Relaxed point defects in Mg7Ru2Rb3F27N6H24 (R-3)

Each is one defect in a periodic cell, named by the atoms that it adds and removes. Nearby atoms may have rearranged, and its site needn't be the most stable one. Unless it was free, the lattice is the bulk crystal's, which may come from another functional.

Ru in place of one F atom (F26H24Mg7N6Rb3Ru3, charge +1), loosely relaxed in r2SCAN:
69
Lattice="-4.9953 2.8841 7.0682 -4.9953 -2.8841 -7.0682 0 -5.7681 7.0682" pbc="T T T"
F -5 -5.726 -3.561
Rb -4.997 -2.858 -3.574
F -6.685 -2.796 -1.293
H -2.583 -2.439 -1.301
F -4.072 -1.445 -1.29
H -6.554 -0.991 -1.31
F -4.193 -4.409 -1.241
Ru -4.997 -2.821 -0.024
Ru -5.139 -5.898 0.072
H -8.476 -2.283 0.234
H -2.77 -0.153 0.272
H -7.576 -3.514 0.892
H -5.881 -7.053 0.956
H -4.275 -0.415 0.98
N -8.349 -2.871 1.065
F -0.829 -1.397 1.131
N -3.351 0.017 1.103
F -8.346 0.056 1.099
N -3.16 -5.73 1.239
F -5.93 -4.311 1.238
F -3.289 -2.941 1.235
F -5.819 -1.335 1.193
H -4.086 -6.366 1.39
H -3.257 -4.711 1.383
H -8.136 -2.287 1.881
H -2.915 -0.398 1.936
H -2.685 -6.136 2.065
Mg -6.685 0.03 2.346
Mg -1.644 -2.814 2.393
Mg -6.725 -5.715 2.504
F -7.538 -1.435 3.423
F -2.511 -1.344 3.435
F -2.519 -7.153 3.453
F -4.997 -5.751 3.479
F -2.474 -4.293 3.541
F -7.505 -4.316 3.592
Rb -4.973 -2.833 3.563
F -5.072 0.045 3.566
Mg -8.344 -2.843 4.559
Mg -3.363 0.035 4.634
Mg -3.32 -5.734 4.655
H -7.089 -5.304 5.119
H -6.071 0.138 5.072
H -1.738 -3.586 5.16
H -1.732 -1.975 5.49
F -4.22 -4.418 5.849
F -9.184 -4.343 5.808
F -4.163 -1.347 5.824
F -4.104 1.455 5.832
F -1.673 -5.826 5.869
N -6.639 -5.749 5.922
N -1.74 -2.902 5.917
F -6.789 -2.835 5.853
N -6.668 -0.012 5.895
H -5.711 -5.32 6.046
H -6.783 -1.023 6.028
H -2.629 -2.991 6.409
H -6.225 0.387 6.729
H -7.209 -5.607 6.765
Mg -4.978 2.767 6.95
Ru -5.011 -2.851 7.057
H -7.578 -3.047 7.481
H -3.466 -4.739 8.298
F -5.856 -4.341 8.286
F -3.301 -2.897 8.333
F -5.79 -1.32 8.294
H -4.219 -0.523 8.286
F -2.492 -4.325 10.547
Rb -5.018 -2.872 10.561

Ru in place of one F atom (F26H24Mg7N6Rb3Ru3, charge +3), loosely relaxed in r2SCAN:
69
Lattice="-4.9953 2.8841 7.0682 -4.9953 -2.8841 -7.0682 0 -5.7681 7.0682" pbc="T T T"
Rb -4.924 -2.878 -3.617
H -6.547 -0.824 -1.627
H -2.516 -2.405 -1.352
H -5.811 -5.19 -1.309
F -6.605 -2.91 -1.29
F -4.161 -4.324 -1.23
F -4.181 -1.44 -1.111
Mg -0.061 -0.037 -0.047
Ru -5.053 -2.822 0.064
H -3.847 -6.192 0.42
H -2.704 -0.131 0.363
H -3.243 -4.743 1.023
H -7.949 -3.834 1.036
Ru -6.439 -1.813 1.036
H -4.238 -0.258 0.999
N -8.681 -3.122 1.106
F -7.844 -0.178 1.089
F -5.763 -7.243 1.168
N -3.341 -5.746 1.193
F -5.801 -4.396 1.152
F -3.406 -2.826 1.207
F -0.793 -1.479 1.17
N -3.286 0.054 1.19
H -8.687 -2.663 2.024
H -2.915 -0.435 2.016
H -3.857 -5.876 2.074
Mg -6.578 -5.844 2.404
Mg -1.617 -2.808 2.464
Mg -6.573 0.375 2.623
F -7.13 -1.505 3.023
F -4.902 -5.745 3.521
F -7.431 -4.291 3.539
F -9.882 -2.825 3.541
F -2.489 -1.355 3.472
F -7.422 -7.184 3.58
F -2.409 -4.237 3.617
F -4.977 0.1 3.637
F -2.553 -7.119 3.669
Rb -4.873 -2.913 3.693
Mg -3.267 -5.672 4.728
Mg -3.295 0.055 4.665
Mg -8.363 -3 4.795
H -6.916 -5.088 4.9
H -1.801 -3.488 5.1
H -5.941 0.166 5.219
N -6.571 -5.611 5.723
F -1.692 -5.816 5.934
H -5.632 -5.262 5.949
F -4.112 -4.365 5.948
N -1.634 -2.899 5.924
F -6.706 -2.785 5.855
F -4.066 -1.422 5.867
F -9.133 -4.358 5.989
N -6.635 0.014 5.959
F -4.047 1.408 6.006
H -2.465 -2.317 6.071
H -6.776 -0.996 6.081
H -7.215 -5.463 6.506
H -1.458 -3.485 6.749
H -6.29 0.436 6.832
Ru -4.985 -2.86 7.083
H -3.754 0.406 7.359
H -4.584 -0.767 8.155
F -5.811 -4.273 8.336
H -7.396 -3.259 8.322
F -3.264 -2.926 8.311
F -5.978 -1.431 8.307
H -3.309 -4.699 8.418
Rb -4.913 -2.802 10.67

Ru in place of one F atom (F26H24Mg7N6Rb3Ru3, charge -1), loosely relaxed in r2SCAN:
69
Lattice="-4.9953 2.8841 7.0682 -4.9953 -2.8841 -7.0682 0 -5.7681 7.0682" pbc="T T T"
Rb -5.004 -2.924 -3.621
F -4.128 -1.507 -1.557
F -6.774 -3.166 -1.501
H -5.803 -5.282 -1.273
F -4.293 -4.526 -1.338
H -2.703 -2.541 -1.206
H -6.372 -0.989 -0.674
Ru -5.209 -2.664 -0.137
Mg -9.944 -0.02 0.002
H -3.841 -6.021 0.282
H -8.412 -2.288 0.289
H -2.648 0.05 0.259
H -7.444 -3.465 1.023
H -5.661 -0.348 0.992
F -5.772 -7.171 1.146
N -3.396 -5.662 1.127
H -3.295 -4.635 1.075
N -8.28 -2.869 1.125
F -5.986 -4.322 1.153
F -0.747 -1.465 1.169
F -8.322 0.023 1.187
N -3.123 0.108 1.158
Ru -4.523 -1.424 1.26
F -3.024 -3.052 1.4
H -3.982 -5.882 1.938
H -8.138 -2.273 1.947
H -2.416 0.022 1.878
Mg -6.643 -5.762 2.345
Mg -6.724 0.055 2.445
Mg -1.532 -2.854 2.48
F -4.947 -5.766 3.425
F -2.6 -1.437 3.415
F -7.474 -7.163 3.546
F -2.504 -7.184 3.523
F -9.931 -2.927 3.531
F -7.539 -1.472 3.503
F -7.476 -4.367 3.556
F -2.388 -4.315 3.668
Rb -5.044 -3.031 3.745
F -5.115 0.111 3.714
Mg -3.393 -0.001 4.624
Mg -3.26 -5.786 4.663
Mg -8.331 -2.959 4.678
H -7.016 -6.06 4.966
H -1.851 -3.549 5.139
H -6.164 0.183 5.181
H -5.786 -5.281 5.838
F -4.099 -1.45 5.821
N -6.644 -5.843 5.893
F -1.605 -5.832 5.873
F -4.173 -4.466 5.877
F -9.13 -4.376 5.907
N -1.677 -2.938 5.944
F -6.765 -2.826 5.904
F -4.089 1.426 5.92
H -2.467 -2.292 6.043
N -6.747 -0.026 6.001
H -6.788 -1.045 6.122
H -7.347 -5.354 6.449
H -1.561 -3.502 6.791
H -6.343 0.413 6.838
Ru -5 -2.869 7.096
H -3.513 -4.723 8.288
H -7.468 -3.228 8.308
F -3.295 -2.859 8.326
F -5.687 -1.345 8.342
H -4.124 -0.564 8.318
F -6.047 -4.074 8.432
Rb -4.954 -2.877 10.639

Ru in place of one F atom (F26H24Mg7N6Rb3Ru3, charge -3), loosely relaxed in r2SCAN:
69
Lattice="-4.9953 2.8841 7.0682 -4.9953 -2.8841 -7.0682 0 -5.7681 7.0682" pbc="T T T"
Rb -4.978 -2.728 -3.585
F -3.846 -4.093 -1.684
F -6.713 -2.977 -1.367
F -3.974 -1.332 -1.345
H -6.216 -1.094 -1.263
H -2.638 -2.355 -1.223
Ru -5.025 -3.622 -0.032
H -8.554 -2.174 0.245
H -2.794 -0.165 0.211
Ru -5.279 -6.095 0.432
H -2.936 -4.828 0.879
N -8.467 -2.809 1.035
H -4.27 -0.466 1.044
F -8.113 -0.171 1.02
F -0.813 -1.391 1.11
N -3.323 0.026 1.062
H -4.804 -7.421 1.228
N -3.316 -5.725 1.167
H -7.459 -3.017 1.272
F -3.228 -2.988 1.284
F -5.584 -1.118 1.252
F -6.226 -3.611 1.663
H -8.918 -2.407 1.852
H -2.796 -0.326 1.862
H -3.324 -5.704 2.175
Mg -6.648 0.007 2.348
Mg -6.615 -5.508 2.412
Mg -1.648 -2.809 2.365
F -9.976 -2.799 3.444
F -7.404 -1.492 3.358
F -2.474 -1.299 3.395
F -7.482 -7.123 3.519
F -7.496 -4.333 3.631
F -2.414 -4.259 3.582
Rb -4.853 -2.748 3.615
F -5.021 0.129 3.6
F -4.961 -5.591 3.661
Mg -3.255 -5.725 4.647
Mg -8.306 -2.867 4.615
Mg -3.316 0.091 4.623
H -6.125 0.283 5.114
H -7.066 -5.54 5.166
H -1.64 -3.543 5.241
F -8.923 -4.507 5.556
F -1.592 -5.857 5.739
H -1.689 -1.965 5.67
F -6.686 -2.78 5.766
F -4.195 -1.264 5.786
F -4.108 1.466 5.809
N -6.495 -5.886 5.941
F -4.161 -4.384 5.866
N -6.695 0.088 5.941
H -5.644 -5.317 6.019
N -1.764 -2.916 6.028
H -6.807 -0.925 6.022
H -2.721 -3.025 6.351
H -7.047 -5.838 6.812
Mg -9.886 -5.705 6.84
H -6.235 0.473 6.773
Ru -5.034 -2.802 7.049
H -3.941 -0.801 7.873
H -7.643 -3.555 7.961
H -1.468 -4.144 8.06
H -3.428 -4.728 8.223
F -5.85 -4.295 8.293
F -5.85 -1.3 8.293
F -3.424 -2.777 8.404
F -7.478 -4.312 10.517
Rb -5.027 -2.845 10.509

Ru in place of one F atom (F26H24Mg7N6Rb3Ru3, charge +2, atomic moments summing to 0.9 μB), loosely relaxed in r2SCAN:
69
Lattice="-4.9953 2.8841 7.0682 -4.9953 -2.8841 -7.0682 0 -5.7681 7.0682" pbc="T T T"
Rb -4.92 -2.889 -3.601
H -6.502 -0.832 -1.543
H -5.736 -5.196 -1.298
F -4.08 -4.366 -1.344
F -6.591 -2.942 -1.299
H -2.561 -2.454 -1.331
F -4.188 -1.436 -1.133
Ru -5.096 -2.8 0.09
H -8.706 -2.452 0.289
H -3.842 -6.181 0.37
H -2.739 -0.165 0.36
H -3.263 -4.728 0.977
H -7.873 -3.782 1.032
F -5.833 -4.414 1.137
N -8.659 -3.128 1.077
Ru -6.478 -1.718 1.141
H -4.253 -0.328 1.059
F -8.045 -0.135 1.136
F -5.758 -7.243 1.171
N -3.349 -5.732 1.15
F -3.406 -2.864 1.231
F -0.803 -1.48 1.16
N -3.305 0.042 1.192
H -3.866 -5.867 2.028
H -8.759 -2.699 2.007
H -2.89 -0.4 2.023
Mg -6.576 -5.845 2.399
Mg -1.641 -2.822 2.431
Mg -6.583 0.373 2.645
F -7.276 -1.485 3.18
F -4.901 -5.741 3.519
F -7.409 -4.315 3.533
F -9.892 -2.857 3.48
F -2.483 -1.356 3.461
F -7.415 -7.188 3.584
F -2.414 -4.242 3.63
F -2.547 -7.102 3.68
Rb -4.881 -2.9 3.679
F -4.984 0.117 3.675
Mg -8.312 -2.95 4.707
Mg -3.279 0.051 4.681
Mg -3.269 -5.683 4.753
H -6.929 -5.118 4.942
H -1.737 -3.483 5.091
H -5.977 0.175 5.22
N -6.571 -5.612 5.775
F -6.68 -2.804 5.833
F -4.02 -1.431 5.837
F -1.66 -5.81 5.947
F -4.096 -4.366 5.941
F -9.112 -4.344 5.944
N -1.578 -2.89 5.914
H -5.644 -5.231 6.002
H -2.405 -2.296 6.038
N -6.657 0.003 5.968
F -4.039 1.415 5.993
H -6.769 -1.011 6.09
H -7.225 -5.469 6.551
H -1.436 -3.476 6.744
H -6.314 0.441 6.834
Ru -4.978 -2.857 7.087
Mg -4.997 2.857 7.05
H -4.52 -0.826 8.044
H -7.4 -3.238 8.287
F -3.251 -2.946 8.332
F -5.993 -1.425 8.305
H -3.351 -4.705 8.375
F -5.872 -4.243 8.363
Rb -4.912 -2.799 10.663

Ru in place of one F atom (F26H24Mg7N6Rb3Ru3, charge -2, atomic moments summing to 2.9 μB), loosely relaxed in r2SCAN:
69
Lattice="-4.9953 2.8841 7.0682 -4.9953 -2.8841 -7.0682 0 -5.7681 7.0682" pbc="T T T"
Rb -4.986 -2.745 -3.614
F -3.868 -4.182 -1.672
F -6.793 -2.773 -1.393
F -3.971 -1.425 -1.322
H -6.478 -1.092 -1.259
H -2.619 -2.366 -1.249
Ru -5.02 -3.57 0.041
H -8.434 -2.134 0.134
H -2.781 -0.206 0.214
Ru -5.02 -5.939 0.332
N -8.509 -2.745 0.941
H -5.673 -7.401 1.023
H -4.253 -0.552 0.993
N -3.112 -5.89 1.104
F -0.801 -1.402 1.104
F -8.242 -0.052 1.051
N -3.325 -0.06 1.067
F -5.658 -1.233 1.171
H -2.889 -4.919 1.314
H -7.556 -3.055 1.281
F -3.144 -2.895 1.297
H -5.115 -5.276 1.695
H -8.994 -2.271 1.696
F -6.438 -3.697 1.774
H -2.919 -6.427 1.944
H -2.82 -0.455 1.863
Mg -6.636 -0.047 2.308
Mg -6.742 -5.601 2.444
Mg -1.606 -2.835 2.389
F -7.412 -1.521 3.325
F -9.939 -2.821 3.397
F -2.448 -1.337 3.439
F -7.467 1.413 3.46
F -2.419 -4.299 3.584
Rb -4.829 -2.818 3.564
F -5.038 0.061 3.557
F -5.054 -5.696 3.741
F -7.608 -4.504 3.772
Mg -8.291 -2.868 4.523
Mg -3.355 0.077 4.573
Mg -3.296 -5.762 4.651
H -7.028 -5.401 5.149
H -6.106 0.21 5.104
H -1.635 -3.527 5.323
F -9.224 -4.281 5.676
F -6.659 -2.857 5.726
H -1.84 -1.957 5.732
F -4.141 1.534 5.731
F -1.633 -5.824 5.808
F -4.205 -1.314 5.774
F -4.149 -4.404 5.881
N -6.692 0.045 5.926
N -6.568 -5.842 5.953
H -6.845 -0.961 6.016
H -5.637 -5.432 6.061
N -1.742 -2.896 6.117
H -2.64 -3.117 6.537
H -7.125 -5.7 6.803
H -6.239 0.411 6.767
Ru -4.998 -2.853 7.027
H -7.441 -3.3 7.463
H -4.056 -0.681 7.742
H -3.465 -4.827 8.283
F -5.753 -4.359 8.281
F -5.801 -1.351 8.266
F -3.385 -2.875 8.363
F -2.521 -4.312 10.456
Rb -5.063 -2.868 10.523
Mg -4.942 -2.907 13.989

Ru in place of one N atom (F27H24Mg7N5Rb3Ru3, charge -1), loosely relaxed in r2SCAN:
69
Lattice="-4.9953 2.8841 7.0682 -4.9953 -2.8841 -7.0682 0 -5.7681 7.0682" pbc="T T T"
Rb -4.968 -2.857 -3.6
F -4.079 -4.338 -1.311
F -6.677 -2.862 -1.273
H -2.56 -2.427 -1.28
F -4.062 -1.436 -1.261
H -5.792 -5.141 -1.177
H -6.536 -1.018 -1.218
Ru -4.969 -2.858 -0.004
H -4.25 -6.305 0.347
H -8.461 -2.296 0.275
H -2.711 -0.19 0.285
Ru -3.043 -5.402 0.654
H -7.505 -3.479 1.028
H -4.216 -0.37 1.005
F -5.99 -7.309 1.147
N -8.346 -2.888 1.105
F -0.757 -1.456 1.109
F -8.301 -0.094 1.11
N -3.28 0.024 1.11
F -6.064 -4.268 1.203
F -3.249 -2.524 1.197
F -5.841 -1.407 1.22
H -3.795 -4.54 1.668
H -3.796 -5.895 1.896
H -8.24 -2.291 1.932
H -2.846 -0.393 1.935
Mg -1.681 -2.821 2.35
Mg -6.707 0.014 2.33
Mg -6.588 -5.813 2.366
F -7.529 -1.523 3.44
F -7.475 -4.395 3.533
Rb -4.985 -2.895 3.505
F -2.474 -1.356 3.494
F -5.036 -5.79 3.623
F -5.04 -0.018 3.581
F -7.455 1.323 3.635
F -2.393 -4.193 3.698
Mg -3.267 -5.779 4.61
Mg -8.4 -2.986 4.594
Mg -3.333 0.042 4.651
H -7.093 -5.417 5.062
H -1.74 -3.415 5.098
H -6.064 0.233 5.053
F -9.228 -4.496 5.587
F -4.13 -4.422 5.83
F -6.751 -2.886 5.82
F -4.096 -1.416 5.821
N -6.641 -5.767 5.914
F -1.661 -5.819 5.872
N -6.621 0.043 5.894
F -4.119 1.417 5.873
H -5.716 -5.333 6.005
N -1.623 -2.858 5.957
H -6.694 -0.97 5.999
H -2.46 -2.277 6.082
H -7.219 -5.55 6.735
H -6.174 0.458 6.722
H -1.499 -3.477 6.768
Mg -9.948 -5.724 7.006
Ru -4.968 -2.928 7.038
F -5.618 -4.549 8.22
F -5.854 -1.34 8.207
H -3.344 -4.731 8.283
F -3.278 -2.932 8.278
H -4.19 -0.581 8.267
H -7.292 -3.411 8.75
Rb -5.051 -2.932 10.47
F -5.008 0.023 10.52
F -2.508 -4.315 10.585

H in place of one N atom (F27H25Mg7N5Rb3Ru2, charge +2), loosely relaxed in r2SCAN:
69
Lattice="-4.9953 2.8841 7.0682 -4.9953 -2.8841 -7.0682 0 -5.7681 7.0682" pbc="T T T"
Rb -5.013 -2.89 -3.516
F -6.694 -2.735 -1.256
H -2.59 -2.467 -1.27
F -4.084 -1.438 -1.265
H -6.539 -1.011 -1.288
H -5.844 -5.171 -1.241
F -4.214 -4.407 -1.237
H -3.815 -6.433 0.016
Ru -5.033 -2.905 -0.026
Mg -0.046 -0.128 0.161
H -8.431 -2.313 0.27
H -2.765 -0.19 0.338
H -7.464 -3.472 1.008
H -4.286 -0.484 1.015
H -3.244 -4.468 1.143
N -8.309 -2.897 1.107
N -3.373 -0.021 1.146
F -5.863 -7.234 1.171
H -3.315 -5.749 1.181
F -5.952 -4.369 1.191
F -3.274 -3.446 1.2
F -0.879 -1.545 1.221
F -5.82 -1.298 1.191
F -8.343 0.009 1.202
H -8.202 -2.3 1.931
H -2.931 -0.396 1.997
Mg -6.761 -5.821 2.286
H -4.092 -5.829 2.271
Mg -6.756 -0.031 2.447
Mg -1.53 -2.893 2.51
F -4.674 -5.769 3.09
F -2.525 -1.417 3.434
F -7.457 -7.187 3.522
Rb -4.992 -2.837 3.523
F -7.536 -1.471 3.458
F -5.049 0.068 3.538
F -2.477 -7.194 3.56
F -7.449 -4.406 3.625
F -2.409 -4.304 3.626
F -9.933 -2.946 3.624
Mg -8.274 -2.823 4.61
Mg -3.345 0.067 4.654
Mg -3.132 -5.773 4.776
H -7.066 -5.337 5.091
H -1.834 -3.437 5.095
H -6.068 0.23 5.111
F -4.22 -4.414 5.769
F -6.738 -2.765 5.799
F -4.029 -1.422 5.826
N -6.633 -5.764 5.921
N -1.689 -2.868 5.936
N -6.655 -0.004 5.919
F -4.136 1.499 5.931
F -1.585 -5.773 5.979
H -6.736 -1.028 5.98
H -5.707 -5.331 6.055
H -2.517 -2.27 6.057
F -9.035 -4.091 6.288
H -7.226 -5.636 6.747
H -1.562 -3.482 6.749
H -6.226 0.362 6.776
Ru -5.029 -2.83 7.009
H -3.489 -4.771 8.303
F -6.341 -4.042 8.277
H -7.217 -3.494 8.315
F -3.376 -2.97 8.284
F -5.781 -1.37 8.317
H -4.141 -0.613 8.278
Rb -4.957 -2.889 10.644

H in place of one Mg atom (F27H25Mg6N6Rb3Ru2, charge -1), loosely relaxed in r2SCAN:
69
Lattice="-4.9953 2.8841 7.0682 -4.9953 -2.8841 -7.0682 0 -5.7681 7.0682" pbc="T T T"
Rb -5.013 -2.719 -3.646
F -5.029 -5.654 -3.503
F -6.682 -2.716 -1.371
H -6.549 -0.903 -1.437
F -4.169 -4.285 -1.263
H -2.57 -2.477 -1.262
F -3.981 -1.403 -1.302
H -5.925 -5.032 -1.001
Ru -4.988 -2.79 -0.059
Mg -9.905 -0.062 -0.051
H -2.657 -0.322 0.276
H -3.956 -6.2 0.444
H -8.244 -2.364 0.402
H -4.212 -0.574 0.889
F -5.823 -7.415 0.993
H -3.394 -4.714 0.99
N -3.307 -0.111 1.04
F -5.889 -4.178 1.101
F -0.753 -1.536 1.107
F -8.259 -0.015 1.102
N -3.497 -5.708 1.219
H -7.348 -3.581 1.196
N -8.211 -2.982 1.217
F -3.257 -2.895 1.224
F -5.811 -1.309 1.207
H -2.917 -0.445 1.928
H -4.083 -5.782 2.085
H -8.181 -2.407 2.066
Mg -1.623 -2.813 2.402
Mg -6.695 0.02 2.372
F -2.52 -1.325 3.434
Rb -5.071 -2.986 3.496
F -7.543 -1.407 3.495
F -4.711 -5.721 3.566
F -5.031 0.005 3.576
F -7.607 -4.221 3.733
F -2.385 -4.19 3.654
Mg -3.173 -5.734 4.678
Mg -8.403 -2.82 4.73
Mg -3.381 -0.021 4.676
H -7.008 -5.193 4.901
H -6.078 0.193 5.076
H -1.683 -3.398 5.249
N -6.591 -5.653 5.746
F -4.082 1.432 5.841
F -1.587 -5.859 5.861
H -5.639 -5.284 5.869
F -4.101 -4.388 5.913
F -9.17 -4.265 5.939
F -6.707 -2.741 5.898
F -4.066 -1.431 5.868
N -6.632 -0.012 5.913
H -6.708 -1.034 6.013
N -1.636 -2.885 6.134
H -2.549 -2.456 6.304
H -7.15 -5.454 6.581
H -6.184 0.395 6.744
H -1.379 -3.516 6.934
Ru -5 -2.891 7.117
H -3.432 -4.864 8.125
F -5.912 -4.308 8.326
H -4.068 -0.668 8.296
H -7.568 -3.241 8.432
F -5.806 -1.388 8.356
F -3.305 -3.128 8.467
H -2.811 -3.719 9.515
F -2.63 -4.286 10.386
F -7.4 -4.301 10.584
Rb -4.994 -2.786 10.649

H in place of one Mg atom (F27H25Mg6N6Rb3Ru2, charge -2, atomic moments summing to 0.9 μB), loosely relaxed in r2SCAN:
69
Lattice="-4.9953 2.8841 7.0682 -4.9953 -2.8841 -7.0682 0 -5.7681 7.0682" pbc="T T T"
Rb -5.022 -2.698 -3.668
H -6.537 -0.848 -1.479
F -4.316 -4.279 -1.327
F -6.683 -2.747 -1.296
H -2.557 -2.467 -1.271
F -3.992 -1.396 -1.326
H -6.137 -4.974 -0.916
Ru -4.969 -2.779 -0.045
H -8.257 -2.463 0.345
H -2.662 -0.184 0.285
H -3.918 -6.21 0.385
H -3.378 -4.715 0.918
H -4.202 -0.477 0.925
F -5.755 -7.44 1.013
F -5.844 -4.165 1.148
F -0.759 -1.527 1.11
F -8.235 -0.015 1.062
N -3.305 0.007 1.061
N -3.455 -5.709 1.152
H -7.307 -3.586 1.202
N -8.215 -3.057 1.176
F -3.266 -2.871 1.223
F -5.755 -1.299 1.237
H -2.895 -0.32 1.943
H -4.018 -5.791 2.032
H -8.275 -2.471 2.013
Mg -1.642 -2.827 2.376
Mg -6.688 0.021 2.353
F -7.609 -1.39 3.42
F -2.515 -1.348 3.413
F -4.699 -5.729 3.507
F -0.065 -2.769 3.527
F -2.376 -4.205 3.646
Rb -5.114 -2.996 3.562
F -5.044 0.011 3.574
F -2.538 1.367 3.577
F -7.624 -4.203 3.725
Mg -3.171 -5.744 4.648
Mg -8.491 -2.818 4.697
Mg -3.354 -0.017 4.673
H -7.026 -5.128 4.926
H -6.065 0.142 5.082
H -1.775 -3.395 5.313
N -6.587 -5.606 5.749
F -1.589 -5.877 5.843
F -4.064 -4.435 5.847
F -6.966 -2.662 5.823
F -4.114 -1.385 5.769
H -5.639 -5.225 5.885
F -9.241 -4.298 5.894
N -6.646 -0.055 5.902
F -4.096 1.415 5.859
H -6.776 -1.09 5.969
N -1.733 -2.921 6.219
H -2.7 -2.657 6.495
H -7.142 -5.443 6.596
H -6.189 0.308 6.746
H -1.345 -3.549 6.965
Mg -4.911 2.791 6.998
Ru -4.919 -2.876 7.093
H -3.461 -4.744 8.162
H -4.004 -0.841 8.204
F -5.883 -4.324 8.345
H -7.508 -3.213 8.333
F -5.85 -1.373 8.353
F -2.843 -3.081 8.778
H -2.56 -3.6 9.608
F -7.406 -4.316 10.57
Rb -4.955 -2.82 10.577

H in place of one Ru atom (F27H25Mg7N6Rb3Ru, charge -1), loosely relaxed in r2SCAN:
69
Lattice="-4.9953 2.8841 7.0682 -4.9953 -2.8841 -7.0682 0 -5.7681 7.0682" pbc="T T T"
Rb -5.011 -2.949 -3.407
F -2.518 -1.525 -3.43
F -4.124 -4.502 -1.353
F -6.892 -2.695 -1.32
H -6.743 -1.056 -1.296
H -5.682 -5.08 -1.188
F -4.32 -1.401 -0.971
H -2.839 -2.951 -0.861
H -4.972 -1.422 -0.105
H -3.858 -5.885 0.24
H -7.935 -2.566 0.16
H -2.753 -0.218 0.357
F -5.661 -1.239 0.943
N -3.396 -5.618 1.113
H -3.312 -4.571 1.134
N -8.088 -3.013 1.072
F -5.838 -7.3 1.196
H -7.275 -3.664 1.204
F -0.764 -1.482 1.172
H -4.2 -0.383 1.219
F -8.316 0.001 1.154
N -3.25 -0.003 1.229
F -5.945 -4.517 1.339
F -3.132 -2.989 1.311
H -8.086 -2.327 1.831
H -3.974 -5.919 1.901
H -2.755 -0.43 2.02
Mg -6.711 -0.007 2.333
Mg -6.639 -5.902 2.427
Mg -1.571 -2.874 2.4
Rb -4.972 -2.928 3.363
F -7.48 -1.528 3.361
F -2.481 -1.412 3.492
F -5.075 -0.036 3.476
F -2.567 1.409 3.497
F -4.932 -5.898 3.557
F -7.505 -4.457 3.593
F -2.414 -4.329 3.66
Mg -8.323 -2.971 4.629
Mg -3.454 0.021 4.642
Mg -3.294 -5.787 4.715
H -7.221 -5.36 5.056
H -6.616 0.32 5.118
H -1.694 -3.371 5.164
F -4.236 -4.473 5.812
F -6.672 -2.884 5.75
F -4.1 -1.497 5.762
F -4.31 1.421 5.834
N -6.766 -5.785 5.87
H -5.823 -5.387 5.94
F -9.205 -4.37 5.888
F -1.748 -5.841 5.961
N -1.563 -2.756 5.973
H -2.376 -2.133 6.038
H -6.557 -1.088 6.028
N -6.825 -0.095 6.027
H -7.298 -5.557 6.716
H -1.48 -3.317 6.826
H -6.333 0.411 6.773
Ru -5.001 -2.928 7.028
Mg -4.999 2.839 7.073
H -3.987 -0.631 8.144
H -7.474 -3.192 8.222
F -5.986 -4.289 8.324
F -3.312 -3.035 8.317
F -5.695 -1.392 8.304
H -3.285 -4.749 8.4
Rb -5.03 -2.916 10.597
F -4.945 -0.055 10.556
